Relaxed surfaces of LaAlO3 (Pm-3m)

Miller indices refer to the conventional cell with roughly a = 3.8 Å. A slab's termination, or an adsorbate's site, needn't be the most stable one. Unless it was free, the lattice is the bulk crystal's, which may come from another functional.

A (211) slab with OH added as an adsorbate (5 Al, 1 H, 5 La and 16 O atoms, net moment 1 μB), relaxed in r2SCAN with the first 14 atoms held:
27
Lattice="5.3559 0 0 0 6.5597 0 0 0 23.3706" pbc="T T F"
O 0.087 0.02 6.279
La 5.353 1.987 7.263
O 2.94 1.887 7.503
Al 0.104 5.393 7.508
O 1.419 4.342 8.012
O 4.111 4.415 8.076
Al 2.776 3.251 8.772
O 0.134 0.038 8.863
La 2.78 6.553 8.975
O 1.448 2.19 9.679
O 4.156 2.242 9.752
Al 0.122 1.093 10.435
La 0.105 4.373 10.435
O 2.723 4.373 10.435
O 4.195 6.466 11.095
O 1.482 0.065 11.194
La 2.722 2.214 11.992
Al 2.79 5.492 12.034
O 0.03 2.163 12.101
O 4.066 4.284 12.726
O 1.374 4.471 12.681
O 3.049 0.244 13.357
Al 0.125 3.541 13.525
La 5.334 6.525 13.533
O 0.837 2.074 14.199
O 5.314 4.551 15.04
H 0.567 4.329 15.748

A (211) slab with OH added as an adsorbate (5 Al, 1 H, 5 La and 16 O atoms, net moment 1 μB), relaxed in r2SCAN with the first 14 atoms held:
27
Lattice="5.3559 0 0 0 6.5597 0 0 0 23.3706" pbc="T T F"
O 0.087 0.02 6.279
La 5.353 1.987 7.263
O 2.94 1.887 7.503
Al 0.104 5.393 7.508
O 1.419 4.342 8.012
O 4.111 4.415 8.076
Al 2.776 3.251 8.772
O 0.134 0.038 8.863
La 2.78 6.553 8.975
O 1.448 2.19 9.679
O 4.156 2.242 9.752
Al 0.122 1.093 10.435
La 0.105 4.373 10.435
O 2.723 4.373 10.435
O 4.146 6.502 11.119
O 1.452 0.011 11.257
O 0.045 2.135 11.987
La 2.826 2.21 11.956
Al 2.822 5.437 12.054
O 4.209 4.365 12.739
O 1.423 4.43 12.861
Al 0.196 3.243 13.392
La 0.189 0.13 13.533
O 3.025 0.126 13.47
O 1.645 1.924 14.002
O 4.605 2.336 14.603
H 3.653 2.442 14.749

A (211) slab (5 Al, 5 La and 15 O atoms), relaxed in r2SCAN with the first 14 atoms held:
25
Lattice="5.3559 0 0 0 6.5597 0 0 0 23.3706" pbc="T T F"
O 0.087 0.02 6.279
La 5.353 1.987 7.263
O 2.94 1.887 7.503
Al 0.104 5.393 7.508
O 1.419 4.342 8.012
O 4.111 4.415 8.076
Al 2.776 3.251 8.772
O 0.134 0.038 8.863
La 2.78 6.553 8.975
O 1.448 2.19 9.679
O 4.156 2.242 9.752
Al 0.122 1.093 10.435
La 0.105 4.373 10.435
O 2.723 4.373 10.435
O 4.152 6.507 11.118
O 1.443 6.553 11.194
La 2.781 2.193 11.899
O 0.132 2.149 12.008
Al 2.774 5.496 12.099
O 4.111 4.334 12.796
O 1.419 4.4 12.86
O 2.935 0.3 13.369
Al 0.103 3.353 13.363
La 5.352 0.199 13.606
O 0.074 2.167 14.591

A (211) slab (5 Al, 5 La and 15 O atoms), relaxed in HSE06+D4 with the first 14 atoms held:
25
Lattice="5.3559 0 0 0 6.5597 0 0 0 23.3706" pbc="T T F"
O 0.087 0.02 6.279
La 5.353 1.987 7.263
O 2.94 1.887 7.503
Al 0.104 5.393 7.508
O 1.419 4.342 8.012
O 4.111 4.415 8.076
Al 2.776 3.251 8.772
O 0.134 0.038 8.863
La 2.78 6.553 8.975
O 1.448 2.19 9.679
O 4.156 2.242 9.752
Al 0.122 1.093 10.435
La 0.105 4.373 10.435
O 2.723 4.373 10.435
O 4.162 6.495 11.094
O 1.451 6.554 11.17
La 2.777 2.19 11.86
O 0.139 2.139 11.986
Al 2.775 5.486 12.071
O 4.108 4.31 12.756
O 1.406 4.399 12.825
O 2.957 0.291 13.328
Al 0.102 3.343 13.336
La 5.337 0.2 13.555
O 0.084 2.152 14.551

A (211) slab with OH added as an adsorbate (5 Al, 1 H, 5 La and 16 O atoms, net moment 1 μB), relaxed in HSE06+D4 with the first 14 atoms held:
27
Lattice="5.3559 0 0 0 6.5597 0 0 0 23.3706" pbc="T T F"
O 0.087 0.02 6.279
La 5.353 1.987 7.263
O 2.94 1.887 7.503
Al 0.104 5.393 7.508
O 1.419 4.342 8.012
O 4.111 4.415 8.076
Al 2.776 3.251 8.772
O 0.134 0.038 8.863
La 2.78 6.553 8.975
O 1.448 2.19 9.679
O 4.156 2.242 9.752
Al 0.122 1.093 10.435
La 0.105 4.373 10.435
O 2.723 4.373 10.435
O 4.197 6.465 11.077
O 1.48 0.054 11.172
La 2.739 2.209 11.928
Al 2.781 5.483 12.009
O 0.056 2.138 12.117
O 4.073 4.273 12.678
O 1.374 4.453 12.656
O 3.047 0.242 13.315
Al 0.12 3.527 13.486
La 5.312 6.506 13.472
O 0.791 2.058 14.215
O 5.297 4.552 14.988
H 0.542 4.341 15.702
